Relaxed structures from a DFT study of a vacancy of P beside a vacancy of P across the layer in free-standing monolayer phosphorene

They can include metastable forms and reference structures, such as a clean host or a free molecule. Learned potentials proposed many of the starting structures, and made any amorphous part.

A slab (P142, charge +2), relaxed in r2SCAN+rVV10:
142
Lattice="19.7268 0 0 0 27.5215 0 0 0 18" pbc="T T F"
P 1.641 2.513 7.725
P 18.219 2.578 7.66
P 1.633 16.504 7.733
P 4.918 16.494 7.739
P 8.206 16.493 7.748
P 11.502 16.486 7.747
P 14.797 16.499 7.748
P 18.079 16.502 7.739
P 3.279 17.965 7.741
P 6.559 17.961 7.747
P 16.438 17.975 7.744
P 19.719 17.973 7.738
P 1.611 21.175 7.739
P 4.997 25.602 7.743
P 18.145 25.741 7.734
P 8.219 11.849 7.812
P 1.643 11.855 7.791
P 4.93 11.851 7.804
P 11.51 11.858 7.81
P 14.799 11.863 7.805
P 18.085 11.862 7.799
P 0.003 13.328 7.769
P 3.288 13.32 7.773
P 6.574 13.316 7.779
P 9.86 13.323 7.783
P 13.152 13.331 7.777
P 16.442 13.332 7.771
P 9.856 17.957 7.757
P 13.145 17.962 7.752
P 8.199 21.064 7.763
P 11.502 21.077 7.786
P 14.802 21.116 7.775
P 4.88 21.154 7.771
P 18.089 21.197 7.776
P 9.845 22.533 7.796
P 3.248 22.642 7.757
P 6.572 22.557 7.787
P 13.136 22.559 7.81
P 16.416 22.628 7.815
P 0.001 22.672 7.792
P 11.47 25.607 7.829
P 14.755 25.649 7.817
P 6.593 27.123 7.836
P 16.425 27.106 7.78
P 3.508 27.208 7.822
P 5.002 2.682 7.901
P 8.264 2.714 7.89
P 3.261 4.015 7.889
P 0.095 4.077 7.854
P 6.617 4.187 7.886
P 1.655 7.207 7.884
P 4.928 7.218 7.889
P 8.234 7.239 7.919
P 11.522 7.235 7.931
P 14.813 7.245 7.934
P 18.088 7.206 7.922
P 0.01 8.673 7.852
P 3.288 8.684 7.864
P 6.573 8.687 7.879
P 9.877 8.708 7.881
P 13.159 8.712 7.864
P 16.465 8.697 7.856
P 8.219 25.656 7.854
P 9.863 27.108 7.86
P 13.094 27.089 7.908
P 11.558 2.707 8.006
P 9.915 4.176 7.97
P 14.716 2.549 8.096
P 13.211 4.173 8.06
P 1.418 26.556 8.247
P 16.536 3.634 8.634
P 1.381 1.005 9.465
P 17.726 2.156 9.799
P 3.278 14.198 9.847
P 16.441 14.2 9.846
P 19.724 14.2 9.844
P 1.639 15.667 9.825
P 4.923 15.658 9.83
P 8.211 15.661 9.84
P 11.506 15.663 9.84
P 14.797 15.669 9.839
P 18.083 15.669 9.831
P 3.257 18.814 9.826
P 6.539 18.795 9.837
P 13.155 18.776 9.845
P 16.45 18.809 9.832
P 19.72 18.825 9.821
P 1.63 20.292 9.821
P 4.901 20.272 9.846
P 18.082 20.291 9.848
P 3.192 23.538 9.833
P 4.943 24.852 9.848
P 18.044 24.934 9.754
P 16.443 0.334 9.899
P 3.461 0.356 9.923
P 0.005 9.579 9.917
P 3.286 9.576 9.933
P 6.571 9.578 9.948
P 9.872 9.592 9.95
P 13.164 9.598 9.931
P 16.454 9.594 9.921
P 1.646 11.044 9.89
P 4.927 11.044 9.906
P 8.216 11.048 9.914
P 11.515 11.065 9.914
P 14.81 11.062 9.907
P 18.098 11.056 9.9
P 6.568 14.194 9.853
P 9.859 14.196 9.857
P 13.154 14.198 9.853
P 9.848 18.766 9.852
P 8.202 20.238 9.851
P 11.498 20.234 9.87
P 14.792 20.258 9.857
P 6.545 23.338 9.89
P 9.826 23.305 9.905
P 13.136 23.344 9.916
P 16.428 23.405 9.922
P 0.007 23.551 9.877
P 8.201 24.793 9.935
P 11.463 24.777 9.916
P 14.761 24.842 9.905
P 6.564 0.413 9.968
P 9.83 0.373 9.969
P 8.218 1.859 9.969
P 4.975 1.955 10.015
P 0.015 4.889 9.983
P 3.276 4.875 9.974
P 6.597 4.965 9.988
P 1.655 6.364 9.977
P 4.904 6.37 9.98
P 8.221 6.462 10.028
P 18.173 6.464 10.04
P 1.604 25.057 9.994
P 13.025 0.225 10.053
P 11.488 1.81 10.078
P 9.874 4.995 10.063
P 13.179 5.031 10.137
P 11.508 6.483 10.056
P 14.79 6.555 10.061
P 14.687 1.641 10.15
P 16.442 5.175 10.34

A slab (P142, charge +2, net moment 2 μB), relaxed in r2SCAN+rVV10:
142
Lattice="19.7268 0 0 0 27.5215 0 0 0 18" pbc="T T F"
P 1.646 2.502 7.75
P 18.227 2.585 7.679
P 1.648 11.874 7.745
P 0.008 13.351 7.745
P 16.448 13.354 7.747
P 1.66 7.201 7.833
P 4.93 7.209 7.835
P 0.015 8.67 7.784
P 3.293 8.682 7.796
P 6.575 8.679 7.811
P 9.883 8.702 7.811
P 13.165 8.707 7.796
P 16.47 8.693 7.789
P 4.933 11.872 7.757
P 8.222 11.874 7.761
P 11.514 11.881 7.76
P 14.804 11.883 7.757
P 18.091 11.881 7.752
P 3.291 13.344 7.752
P 6.576 13.339 7.761
P 9.864 13.345 7.763
P 13.158 13.354 7.756
P 1.637 16.515 7.777
P 4.918 16.509 7.782
P 8.208 16.513 7.791
P 11.508 16.506 7.791
P 14.8 16.514 7.788
P 18.084 16.514 7.78
P 3.28 17.982 7.794
P 6.56 17.975 7.803
P 9.859 17.97 7.814
P 13.151 17.978 7.811
P 16.443 17.987 7.798
P 19.723 17.989 7.792
P 8.197 21.074 7.833
P 11.501 21.084 7.848
P 14.801 21.109 7.839
P 1.62 21.167 7.805
P 4.878 21.163 7.838
P 18.096 21.187 7.84
P 3.245 22.653 7.819
P 4.986 25.605 7.791
P 18.062 25.665 7.775
P 5.002 2.663 7.939
P 8.265 2.701 7.924
P 3.268 4.006 7.894
P 0.106 4.078 7.855
P 6.617 4.168 7.894
P 8.238 7.234 7.864
P 11.527 7.23 7.876
P 14.819 7.239 7.881
P 18.093 7.202 7.872
P 9.844 22.538 7.861
P 6.571 22.564 7.854
P 13.14 22.559 7.87
P 16.419 22.613 7.879
P 0.008 22.669 7.853
P 11.467 25.612 7.902
P 8.218 25.66 7.919
P 14.749 25.653 7.885
P 6.589 27.124 7.888
P 9.861 27.11 7.929
P 16.408 27.113 7.868
P 3.492 27.219 7.87
P 11.558 2.693 8.035
P 9.916 4.159 7.973
P 13.091 27.09 7.976
P 14.724 2.542 8.116
P 13.211 4.159 8.055
P 1.403 26.561 8.293
P 16.54 3.643 8.634
P 1.386 1.02 9.51
P 17.733 2.184 9.826
P 0.01 9.577 9.849
P 1.65 11.043 9.835
P 4.93 11.041 9.849
P 14.815 11.059 9.849
P 18.103 11.053 9.844
P 0.002 14.179 9.838
P 3.281 14.177 9.843
P 13.16 14.179 9.848
P 16.446 14.181 9.839
P 18.056 24.931 9.841
P 1.662 6.396 9.939
P 4.907 6.397 9.939
P 3.289 9.571 9.865
P 6.574 9.577 9.878
P 9.877 9.59 9.878
P 13.169 9.597 9.863
P 16.459 9.593 9.854
P 8.22 11.041 9.853
P 11.52 11.06 9.853
P 6.569 14.178 9.851
P 9.862 14.179 9.853
P 4.924 15.642 9.859
P 8.214 15.64 9.867
P 11.51 15.643 9.867
P 1.642 15.65 9.855
P 14.803 15.65 9.864
P 18.088 15.651 9.857
P -0.001 18.82 9.884
P 3.261 18.812 9.888
P 6.537 18.802 9.898
P 9.852 18.773 9.915
P 13.156 18.779 9.913
P 16.456 18.806 9.893
P 8.203 20.238 9.917
P 11.501 20.238 9.93
P 1.633 20.296 9.885
P 4.899 20.278 9.912
P 14.798 20.259 9.917
P 18.088 20.291 9.909
P 0.023 23.541 9.933
P 3.193 23.545 9.896
P 4.941 24.867 9.902
P 3.463 0.364 9.969
P 6.565 0.419 10.016
P 9.835 0.389 10.033
P 16.454 0.361 9.977
P 8.217 1.866 10.014
P 0.023 4.918 9.97
P 3.278 4.9 9.966
P 6.601 4.992 9.981
P 9.879 5.024 10.049
P 8.224 6.486 9.982
P 11.517 6.504 10.009
P 18.177 6.49 10.001
P 14.795 6.578 10.018
P 6.541 23.35 9.955
P 9.831 23.312 9.971
P 13.143 23.341 9.976
P 16.443 23.403 9.982
P 8.203 24.797 10.002
P 11.472 24.778 9.988
P 14.77 24.839 9.978
P 13.034 0.243 10.114
P 11.494 1.825 10.119
P 4.982 1.966 10.064
P 13.185 5.053 10.118
P 1.602 25.073 10.063
P 14.692 1.668 10.188
P 16.449 5.205 10.321

A slab (P142, charge +2), relaxed in r2SCAN+rVV10:
142
Lattice="19.7268 0 0 0 27.5215 0 0 0 18" pbc="T T F"
P 19.71 4.31 7.613
P 1.651 7.318 7.706
P 4.937 7.293 7.735
P 18.055 7.297 7.72
P 6.593 8.739 7.729
P 13.14 8.7 7.75
P 3.305 8.776 7.696
P 16.404 8.752 7.709
P 19.709 8.765 7.691
P 1.647 11.872 7.668
P 4.943 11.872 7.678
P 8.232 11.862 7.688
P 11.512 11.855 7.689
P 14.791 11.861 7.681
P 18.081 11.868 7.669
P 0 13.338 7.66
P 3.296 13.336 7.664
P 6.592 13.33 7.67
P 9.875 13.324 7.675
P 13.149 13.328 7.671
P 16.433 13.333 7.663
P 1.658 16.46 7.671
P 4.959 16.461 7.67
P 8.247 16.481 7.672
P 11.519 16.485 7.671
P 14.793 16.467 7.663
P 18.088 16.459 7.666
P 0.009 17.928 7.696
P 3.311 17.923 7.697
P 6.598 17.936 7.689
P 16.442 17.931 7.684
P 9.883 17.955 7.686
P 13.162 17.95 7.679
P 18.219 2.678 7.767
P 1.598 2.819 7.76
P 3.305 4.214 7.782
P 11.502 7.231 7.799
P 14.791 7.244 7.759
P 8.214 7.25 7.777
P 9.866 8.7 7.753
P 1.685 21.012 7.81
P 18.1 21.046 7.813
P 4.954 21.092 7.825
P 8.234 21.149 7.804
P 14.813 21.114 7.765
P 11.537 21.181 7.787
P 13.208 22.627 7.841
P 16.484 22.564 7.812
P 14.782 2.646 7.891
P 4.844 2.653 7.912
P 6.53 4.074 7.89
P 9.829 4.072 7.916
P 13.132 4.124 7.89
P 16.473 4.063 7.866
P 3.287 22.522 7.937
P 6.569 22.587 7.889
P 9.872 22.623 7.867
P 8.17 2.617 7.97
P 11.498 2.638 7.973
P 0.041 22.469 8.003
P 8.119 25.695 7.995
P 11.509 25.675 7.961
P 6.375 27.107 8.037
P 9.815 27.141 8.002
P 13.173 27.163 8.027
P 4.686 25.64 8.083
P 2.874 27.006 8.127
P 15.063 25.972 8.191
P 1.339 25.388 8.378
P 18.854 25.937 8.419
P 16.26 0.303 8.726
P -0.002 5.084 9.731
P 1.635 6.545 9.81
P 4.915 6.517 9.849
P 18.068 6.516 9.825
P 3.289 9.608 9.784
P 6.578 9.604 9.806
P 9.864 9.591 9.821
P 13.155 9.587 9.82
P 16.433 9.597 9.792
P 19.723 9.6 9.777
P 11.511 11.049 9.793
P 1.64 11.068 9.768
P 4.936 11.069 9.78
P 8.227 11.059 9.792
P 14.79 11.062 9.786
P 18.077 11.065 9.769
P 0.004 14.16 9.753
P 3.299 14.163 9.756
P 6.595 14.168 9.759
P 9.879 14.173 9.761
P 13.155 14.169 9.759
P 16.439 14.164 9.754
P 1.652 15.624 9.758
P 4.948 15.624 9.757
P 8.237 15.632 9.758
P 11.518 15.638 9.758
P 14.798 15.632 9.753
P 18.086 15.627 9.754
P 0.002 18.676 9.814
P 3.33 18.665 9.818
P 6.617 18.717 9.801
P 16.42 18.69 9.798
P 9.896 18.767 9.789
P 13.162 18.755 9.784
P 8.238 20.205 9.849
P 11.535 20.232 9.832
P 14.816 20.202 9.828
P 14.96 1.698 9.934
P 18.794 1.965 9.856
P 1.379 2.234 9.901
P 6.531 5.026 9.933
P 16.47 4.992 9.91
P 3.264 5.067 9.861
P 8.194 6.467 9.889
P 11.499 6.46 9.914
P 14.816 6.456 9.869
P 1.674 20.113 9.864
P 18.073 20.137 9.862
P 4.958 20.151 9.873
P 16.492 23.29 9.922
P 4.69 1.9 10.029
P 9.839 5.006 9.966
P 13.16 4.999 9.951
P 6.575 23.337 10.013
P 9.88 23.368 9.987
P 13.227 23.388 9.964
P 11.544 24.826 10.033
P 18.101 27.385 10.014
P 6.377 0.428 10.114
P 9.804 0.418 10.105
P 13.144 0.421 10.109
P 2.886 0.532 10.098
P 8.104 1.859 10.081
P 11.476 1.899 10.094
P 3.348 23.138 10.105
P 4.868 24.732 10.136
P 8.206 24.818 10.06
P 14.911 24.826 10.129
P 0.039 22.946 10.201
P 18.27 24.537 10.176
P 1.624 24.475 10.387

A slab (P142), relaxed in r2SCAN+rVV10:
142
Lattice="19.7268 0 0 0 27.5215 0 0 0 18" pbc="T T F"
P 19.715 4.301 7.57
P 18.224 2.672 7.739
P 1.602 2.812 7.747
P 8.214 7.249 7.749
P 14.79 7.249 7.724
P 1.654 7.323 7.674
P 4.941 7.294 7.706
P 18.055 7.304 7.684
P 6.596 8.749 7.702
P 9.866 8.709 7.728
P 13.137 8.706 7.721
P 3.309 8.784 7.664
P 16.402 8.76 7.675
P 19.711 8.77 7.657
P 1.649 11.892 7.665
P 4.946 11.888 7.676
P 8.232 11.877 7.686
P 11.51 11.87 7.687
P 14.789 11.88 7.679
P 18.081 11.889 7.666
P 9.875 13.348 7.695
P 13.146 13.349 7.69
P 0.001 13.36 7.678
P 3.299 13.359 7.683
P 6.594 13.355 7.69
P 16.432 13.354 7.682
P 1.66 16.482 7.745
P 4.961 16.48 7.744
P 8.247 16.5 7.746
P 11.516 16.505 7.744
P 14.791 16.489 7.734
P 18.088 16.482 7.738
P 16.476 4.057 7.822
P 3.306 4.209 7.756
P 11.5 7.231 7.771
P 0.01 17.949 7.793
P 3.314 17.945 7.796
P 6.598 17.962 7.788
P 9.88 17.981 7.782
P 13.159 17.974 7.774
P 16.441 17.951 7.781
P 4.846 2.644 7.898
P 8.168 2.612 7.949
P 11.494 2.637 7.94
P 14.778 2.646 7.857
P 6.528 4.078 7.868
P 9.823 4.08 7.885
P 13.131 4.129 7.853
P 1.685 21.007 7.911
P 18.098 21.046 7.918
P 4.956 21.078 7.932
P 8.232 21.138 7.912
P 14.811 21.114 7.87
P 11.535 21.174 7.894
P 13.204 22.628 7.938
P 16.483 22.562 7.912
P 3.291 22.516 8.021
P 6.567 22.583 7.975
P 9.868 22.62 7.959
P 8.12 25.676 8.026
P 11.509 25.653 8.003
P 6.379 27.104 8.045
P 9.818 27.131 8.01
P 13.173 27.146 8.039
P 0.042 22.464 8.097
P 4.687 25.631 8.11
P 2.874 27.009 8.138
P 15.061 25.952 8.23
P 1.34 25.383 8.404
P 18.849 25.921 8.453
P 16.26 0.296 8.72
P -0.001 5.087 9.681
P 19.724 9.595 9.745
P 18.797 1.976 9.834
P 3.266 5.072 9.828
P 1.634 6.548 9.773
P 4.917 6.525 9.817
P 14.819 6.455 9.829
P 18.068 6.515 9.782
P 3.291 9.602 9.753
P 6.579 9.595 9.782
P 9.863 9.582 9.798
P 13.154 9.579 9.792
P 16.433 9.592 9.76
P 11.51 11.046 9.779
P 1.642 11.063 9.75
P 4.938 11.067 9.765
P 8.227 11.059 9.778
P 14.789 11.057 9.77
P 18.078 11.059 9.751
P 0.004 14.146 9.781
P 3.301 14.147 9.785
P 6.597 14.15 9.789
P 9.878 14.156 9.791
P 13.152 14.154 9.787
P 16.437 14.151 9.781
P 1.653 15.611 9.813
P 4.95 15.612 9.815
P 8.238 15.624 9.816
P 11.516 15.628 9.814
P 14.795 15.62 9.805
P 18.085 15.613 9.808
P 14.965 1.71 9.905
P 1.377 2.241 9.892
P 6.532 5.026 9.906
P 9.839 5.003 9.931
P 13.161 4.999 9.907
P 16.471 4.99 9.861
P 8.196 6.475 9.858
P 11.498 6.465 9.884
P 0.002 18.678 9.915
P 3.33 18.664 9.921
P 6.618 18.712 9.905
P 16.418 18.691 9.899
P 9.895 18.764 9.89
P 13.159 18.755 9.883
P 11.533 20.239 9.939
P 14.814 20.205 9.931
P 4.697 1.919 10.023
P 1.675 20.117 9.965
P 18.072 20.139 9.965
P 4.96 20.156 9.981
P 8.237 20.211 9.959
P 16.49 23.31 10.012
P 13.221 23.405 10.05
P 18.099 27.401 10.016
P 6.382 0.436 10.11
P 9.81 0.432 10.099
P 13.143 0.442 10.106
P 2.891 0.539 10.096
P 8.108 1.879 10.066
P 11.476 1.926 10.067
P 6.571 23.361 10.086
P 9.872 23.385 10.068
P 8.202 24.85 10.105
P 11.538 24.851 10.087
P 3.349 23.166 10.178
P 18.272 24.557 10.238
P 4.865 24.768 10.177
P 14.907 24.851 10.188
P 0.044 22.975 10.285
P 1.627 24.514 10.43

A slab (P142), relaxed in r2SCAN+rVV10:
142
Lattice="19.7268 0 0 0 27.5215 0 0 0 18" pbc="T T F"
P 0.001 4.326 7.838
P 1.658 7.323 7.949
P 18.069 7.323 7.948
P 0 8.782 7.948
P 16.413 8.776 7.95
P 4.925 21.072 7.948
P 8.213 21.121 7.931
P 11.513 21.12 7.931
P 14.802 21.071 7.947
P 3.259 22.514 7.932
P 16.468 22.513 7.931
P 6.546 22.571 7.912
P 9.863 22.592 7.905
P 13.18 22.57 7.911
P 4.708 25.715 7.909
P 8.153 25.721 7.876
P 11.574 25.721 7.876
P 15.019 25.715 7.907
P 6.423 27.175 7.926
P 9.863 27.178 7.92
P 13.303 27.175 7.925
P 4.843 2.636 8.002
P 8.187 2.614 8.018
P 11.538 2.614 8.017
P 14.883 2.636 8
P 1.541 2.763 7.955
P 18.186 2.763 7.95
P 6.531 4.078 8.009
P 9.863 4.068 8.009
P 13.195 4.077 8.008
P 3.257 4.156 7.985
P 16.469 4.156 7.983
P 8.217 7.233 7.978
P 11.509 7.233 7.977
P 4.931 7.272 7.964
P 14.795 7.271 7.962
P 6.59 8.722 7.97
P 9.863 8.7 7.974
P 13.136 8.722 7.969
P 3.314 8.777 7.951
P 1.648 11.886 7.965
P 4.941 11.88 7.967
P 8.223 11.87 7.965
P 11.503 11.87 7.964
P 14.786 11.88 7.966
P 18.079 11.886 7.965
P 6.586 13.347 7.968
P 9.863 13.343 7.966
P 13.14 13.347 7.967
P 0 13.354 7.971
P 3.296 13.351 7.971
P 16.43 13.351 7.97
P 1.649 16.463 7.979
P 4.945 16.469 7.97
P 8.225 16.487 7.966
P 11.501 16.487 7.966
P 14.782 16.469 7.969
P 18.078 16.463 7.979
P 0 17.928 7.983
P 3.295 17.931 7.977
P 16.431 17.931 7.977
P 6.579 17.951 7.96
P 9.863 17.962 7.955
P 13.148 17.951 7.96
P 1.652 21.001 7.97
P 18.075 21.001 7.97
P 0 22.444 8.045
P 1.291 25.488 7.954
P 18.436 25.487 7.951
P 2.898 27.121 7.956
P 16.829 27.121 7.954
P 2.899 0.4 10.032
P 16.826 0.4 10.03
P 1.292 2.034 10.041
P 18.434 2.031 10.035
P 0 5.073 9.958
P 1.652 6.515 10.039
P 18.074 6.515 10.038
P 0 9.59 10.041
P 3.297 9.587 10.044
P 16.43 9.586 10.043
P 11.501 11.031 10.05
P 18.077 11.055 10.05
P 6.592 18.805 10.04
P 9.863 18.827 10.031
P 13.135 18.805 10.04
P 4.933 20.256 10.044
P 8.218 20.294 10.022
P 11.508 20.294 10.021
P 14.794 20.255 10.043
P 3.258 23.37 10.011
P 6.532 23.448 9.978
P 13.194 23.448 9.978
P 16.468 23.37 10.01
P 9.863 23.457 9.974
P 1.541 24.762 10.041
P 18.185 24.762 10.039
P 4.845 24.889 9.985
P 8.189 24.911 9.961
P 11.538 24.911 9.961
P 14.882 24.89 9.983
P 6.425 0.346 10.053
P 9.863 0.342 10.054
P 13.301 0.346 10.052
P 4.71 1.805 10.077
P 8.154 1.799 10.101
P 11.573 1.799 10.1
P 15.016 1.805 10.075
P 6.547 4.946 10.079
P 9.863 4.925 10.081
P 13.179 4.946 10.078
P 3.26 5.003 10.068
P 16.466 5.003 10.066
P 4.926 6.445 10.055
P 8.214 6.396 10.065
P 11.512 6.396 10.064
P 14.8 6.445 10.054
P 6.58 9.566 10.054
P 9.863 9.556 10.054
P 13.146 9.566 10.053
P 4.946 11.049 10.053
P 8.226 11.031 10.05
P 14.78 11.048 10.052
P 1.649 11.055 10.05
P 0 14.17 10.064
P 3.298 14.172 10.061
P 6.588 14.176 10.056
P 9.863 14.18 10.053
P 13.139 14.176 10.055
P 16.429 14.172 10.06
P 1.648 15.638 10.066
P 4.942 15.643 10.059
P 14.784 15.643 10.058
P 18.078 15.638 10.066
P 8.224 15.653 10.054
P 11.502 15.653 10.053
P 0 18.745 10.073
P 3.315 18.751 10.067
P 16.411 18.75 10.067
P 1.659 20.204 10.064
P 18.067 20.204 10.064
P 0 23.2 10.162

A slab (P142), relaxed in r2SCAN+rVV10:
142
Lattice="19.7268 0 0 0 27.5215 0 0 0 18" pbc="T T F"
P 1.645 2.44 7.821
P 16.373 27.045 7.793
P 18.082 2.533 7.87
P 0.042 3.956 7.895
P 16.467 4.077 7.932
P 18.1 7.199 7.949
P 0.009 8.676 7.944
P 13.169 8.711 7.943
P 16.465 8.679 7.945
P 1.644 11.864 7.937
P 4.926 11.866 7.949
P 8.213 11.868 7.948
P 11.508 11.872 7.94
P 14.802 11.869 7.928
P 18.087 11.867 7.927
P 0.003 13.339 7.934
P 3.284 13.338 7.945
P 9.858 13.339 7.946
P 13.156 13.34 7.933
P 16.445 13.34 7.929
P 14.801 16.515 7.948
P 18.086 16.519 7.946
P 14.721 25.577 7.925
P 4.991 2.652 8.035
P 8.241 2.699 7.98
P 11.513 2.693 7.987
P 14.789 2.665 7.963
P 3.238 3.974 7.98
P 6.593 4.17 7.973
P 9.878 4.173 7.986
P 13.162 4.153 7.985
P 1.648 7.203 7.958
P 4.919 7.221 7.961
P 14.808 7.228 7.963
P 8.225 7.26 7.972
P 11.513 7.256 7.968
P 3.277 8.688 7.957
P 6.557 8.703 7.963
P 9.871 8.732 7.952
P 6.568 13.339 7.95
P 1.635 16.518 7.956
P 4.915 16.507 7.965
P 8.202 16.505 7.968
P 11.503 16.501 7.956
P 3.278 17.986 7.974
P 6.557 17.978 7.981
P 9.854 17.968 7.985
P 13.148 17.974 7.971
P 16.443 17.989 7.962
P 19.724 17.993 7.968
P 8.201 21.069 8.012
P 11.5 21.074 8.017
P 14.808 21.133 7.994
P 1.615 21.197 7.995
P 4.879 21.17 8.021
P 18.106 21.221 8.003
P 9.849 22.538 8.025
P 6.579 22.567 8.038
P 13.128 22.56 8.025
P 16.427 22.64 8.026
P 0.01 22.709 8.028
P 3.25 22.671 8.007
P 5.007 25.581 7.964
P 11.48 25.626 8.018
P 18.222 25.891 7.994
P 6.602 27.108 8.023
P 9.864 27.105 8.028
P 13.122 27.087 7.965
P 3.546 27.223 8.035
P 8.229 25.643 8.061
P 1.457 26.543 8.405
P 1.409 0.994 9.605
P 16.426 0.339 9.854
P 18.118 1.696 9.889
P 0.017 4.814 9.989
P 16.455 4.897 10.027
P 1.619 6.329 10.035
P 18.128 6.323 10.022
P 4.889 6.368 10.043
P 14.839 6.402 10.046
P 0 9.543 10.021
P 3.281 9.549 10.034
P 6.566 9.557 10.042
P 9.87 9.571 10.034
P 13.165 9.563 10.023
P 16.452 9.551 10.022
P 1.638 11.018 10.021
P 4.92 11.026 10.034
P 8.214 11.03 10.033
P 11.52 11.036 10.024
P 14.813 11.026 10.012
P 18.091 11.02 10.01
P 3.276 14.178 10.03
P 6.565 14.176 10.036
P 9.86 14.178 10.031
P 13.158 14.179 10.019
P 16.443 14.181 10.015
P 19.722 14.18 10.02
P 4.92 15.648 10.042
P 8.211 15.646 10.044
P 11.51 15.644 10.033
P 1.636 15.652 10.032
P 14.8 15.65 10.024
P 18.082 15.653 10.022
P 16.457 18.824 10.049
P 14.754 24.884 10.05
P 18.025 24.992 9.964
P 3.515 0.367 10.116
P 6.599 0.446 10.131
P 9.881 0.423 10.105
P 13.15 0.393 10.057
P 14.824 1.82 10.067
P 8.249 1.897 10.081
P 11.529 1.879 10.079
P 3.26 4.865 10.05
P 6.596 4.974 10.06
P 9.872 4.995 10.077
P 13.162 4.971 10.069
P 8.224 6.469 10.069
P 11.526 6.456 10.067
P 3.258 18.82 10.063
P 6.537 18.8 10.073
P 9.854 18.762 10.085
P 13.164 18.785 10.064
P 19.721 18.835 10.054
P 8.209 20.24 10.094
P 11.501 20.236 10.097
P 1.63 20.308 10.067
P 4.901 20.286 10.09
P 14.798 20.271 10.072
P 18.086 20.308 10.068
P 9.853 23.339 10.125
P 6.561 23.351 10.134
P 13.146 23.374 10.12
P 16.426 23.457 10.115
P -0.001 23.61 10.103
P 3.197 23.557 10.081
P 11.485 24.82 10.115
P 4.959 24.873 10.078
P 5.011 1.994 10.166
P 8.217 24.816 10.152
P 1.618 25.109 10.207

A slab (P142, charge +1, net moment 1 μB), relaxed in r2SCAN+rVV10:
142
Lattice="19.7268 0 0 0 27.5215 0 0 0 18" pbc="T T F"
P 1.624 2.449 7.807
P 14.777 2.641 7.943
P 8.224 2.698 7.916
P 11.499 2.695 7.937
P 0.026 3.966 7.919
P 13.159 4.14 7.922
P 16.445 4.075 7.901
P 6.571 4.163 7.922
P 9.863 4.17 7.925
P 1.643 7.223 7.95
P 4.912 7.236 7.934
P 18.094 7.224 7.932
P 8.217 7.273 7.935
P 11.509 7.276 7.926
P 14.805 7.253 7.931
P 0.006 8.696 7.948
P 3.273 8.706 7.947
P 6.551 8.716 7.944
P 9.862 8.745 7.93
P 13.165 8.732 7.934
P 16.461 8.706 7.944
P 4.997 25.564 7.897
P 18.078 25.665 7.904
P 6.595 27.097 7.947
P 18.069 2.558 8.036
P 4.964 2.65 7.986
P 3.217 3.98 7.961
P 1.642 11.874 7.966
P 4.926 11.878 7.966
P 8.214 11.88 7.964
P 11.51 11.883 7.965
P 14.802 11.878 7.964
P 18.087 11.876 7.966
P 0.001 13.346 7.976
P 3.283 13.347 7.976
P 6.57 13.348 7.976
P 9.861 13.346 7.977
P 13.158 13.347 7.977
P 16.445 13.347 7.976
P 1.64 16.505 7.993
P 4.923 16.499 7.992
P 8.212 16.501 7.996
P 11.512 16.496 7.997
P 14.806 16.503 7.997
P 18.089 16.504 7.995
P 0.001 17.978 7.996
P 3.284 17.973 7.994
P 6.565 17.969 7.996
P 9.864 17.959 8.005
P 13.157 17.964 8.005
P 16.449 17.975 7.999
P 8.215 21.065 7.989
P 11.515 21.074 7.998
P 14.819 21.108 8.001
P 1.63 21.161 7.982
P 4.892 21.15 8
P 18.11 21.183 8.009
P 9.863 22.532 7.991
P 13.153 22.549 7.996
P 3.258 22.643 7.975
P 6.587 22.554 7.997
P 16.437 22.61 8.018
P 0.021 22.666 8.016
P 8.235 25.638 7.994
P 11.506 25.63 7.975
P 14.787 25.669 7.964
P 9.873 27.099 7.967
P 13.131 27.111 7.968
P 16.441 27.13 7.969
P 3.499 27.183 7.956
P 1.41 26.526 8.404
P 1.41 0.995 9.59
P 3.498 0.34 10.047
P 9.872 0.426 10.046
P 8.233 1.885 10.015
P 11.504 1.896 10.038
P 0.021 4.854 9.992
P 3.257 4.877 10.033
P 16.437 4.907 9.99
P 6.587 4.967 10.013
P 9.862 4.989 10.019
P 13.152 4.969 10.011
P 18.11 6.335 10.004
P 1.63 6.359 10.032
P 4.891 6.37 10.014
P 11.516 6.446 10.014
P 14.819 6.408 10.014
P 8.215 6.456 10.024
P 0.001 9.54 10.034
P 3.284 9.545 10.035
P 6.564 9.549 10.033
P 16.449 9.542 10.033
P 9.864 9.558 10.025
P 13.157 9.554 10.027
P 1.64 11.013 10.045
P 4.923 11.019 10.045
P 8.211 11.017 10.041
P 11.511 11.023 10.043
P 14.806 11.015 10.042
P 18.089 11.014 10.044
P 3.217 23.545 10.044
P 4.965 24.873 10.02
P 18.073 24.967 9.983
P 6.594 0.425 10.059
P 13.131 0.417 10.053
P 16.442 0.405 10.07
P 14.784 1.865 10.054
P 18.1 1.85 10.111
P 4.996 1.958 10.109
P 0.002 14.178 10.067
P 3.283 14.178 10.067
P 6.57 14.177 10.067
P 9.86 14.178 10.067
P 13.158 14.177 10.068
P 16.445 14.177 10.068
P 4.926 15.648 10.074
P 8.214 15.645 10.077
P 11.51 15.641 10.077
P 14.802 15.646 10.078
P 18.087 15.649 10.076
P 1.642 15.651 10.074
P 0.006 18.833 10.079
P 3.273 18.822 10.078
P 6.551 18.813 10.081
P 9.862 18.785 10.095
P 13.164 18.797 10.094
P 16.461 18.823 10.083
P 1.644 20.307 10.068
P 4.912 20.293 10.083
P 8.217 20.256 10.082
P 11.509 20.254 10.091
P 14.805 20.275 10.087
P 18.095 20.305 10.085
P 6.572 23.361 10.087
P 9.864 23.353 10.084
P 13.16 23.38 10.083
P 16.45 23.447 10.107
P 0.029 23.557 10.088
P 8.225 24.825 10.093
P 11.502 24.827 10.075
P 14.779 24.878 10.074
P 1.624 25.077 10.193
